Computed properties of AgRa2ReS4O2 (I4/mmm)

This crystal was built from NaRa2ReO6 (Fm-3m; itself a constructed crystal) by replacing Na by Ag, then replacing 66.7% of the O by S in an ordered pattern.

Method
The geometry is from r2SCAN (VASP, 520 eV cutoff) under symmetry constraints. Values from PBEsol (VASP), the machine-learned potential PET-MAD-S 1.6 and OFR2 (VASP) follow a separate relaxation.

Computing times, on virtual CPUs of a shared Intel Xeon server
Method | k-points | One run
r2SCAN (VASP) | 7×7×7 | 4.1 min on 4 CPUs
PBEsol (VASP) | 7×7×7 | 3.4 min on 2 CPUs
SCAN (VASP) | 7×7×7 | 9.8 min on 2 CPUs
OFR2 (VASP) | 7×7×7 | 2.6 min on 4 CPUs
HSE06 (VASP) | 4×4×4 | 24 min on 16 CPUs
HSEsol (VASP) | 4×4×4 | 21 min on 16 CPUs
PET-MAD-S 1.6 | n/a | under 1 s on 1 CPU
One run is the wall time to compute the 10-atom cell from scratch, at fixed geometry with those k-points, plus any analysis of its bands, orbitals and charges, which differs between methods.

The formation energy's elemental references include the S8 molecule. OFR2 is an orbital-free form of r2SCAN, made for metals, which takes the density's Laplacian in place of the kinetic energy density. The density of states is a broadened average over interpolated bands, and can be 20% or more from the value at the Fermi level itself.

Structure
{"space_group": "I4/mmm (No. 139)", "abc_angstrom": [7.018, 7.018, 9.04], "angles": [90, 90, 90], "sites": [["S", "8h", 0.2545, 0.2545, 0], ["O", "4e", 0, 0, 0.3011], ["Ag", "2a", 0, 0, 0], ["Re", "2b", 0, 0, 0.5], ["Ra", "4d", 0, 0.5, 0.25]]}

Properties
Formation energy (eV/atom): r2SCAN gives −1.356, PBEsol gives −1.206, OFR2 gives −1.291
Volume per atom (Å³): r2SCAN gives 22.26, PBEsol gives 21.36, PET-MAD-S 1.6 gives 22.52, OFR2 gives 21.57
Density of states within 0.4 eV of E_F (states/eV per atom): r2SCAN gives 0.33, PBEsol gives 0.33, OFR2 gives 0.35

It has no band gap in r2SCAN, and the states at the Fermi level are mainly Re d and S p.

Stability
At 0 K, PET-MAD-S 1.6 finds it unstable, with imaginary vibration at the zone centre (down to 89i cm⁻¹).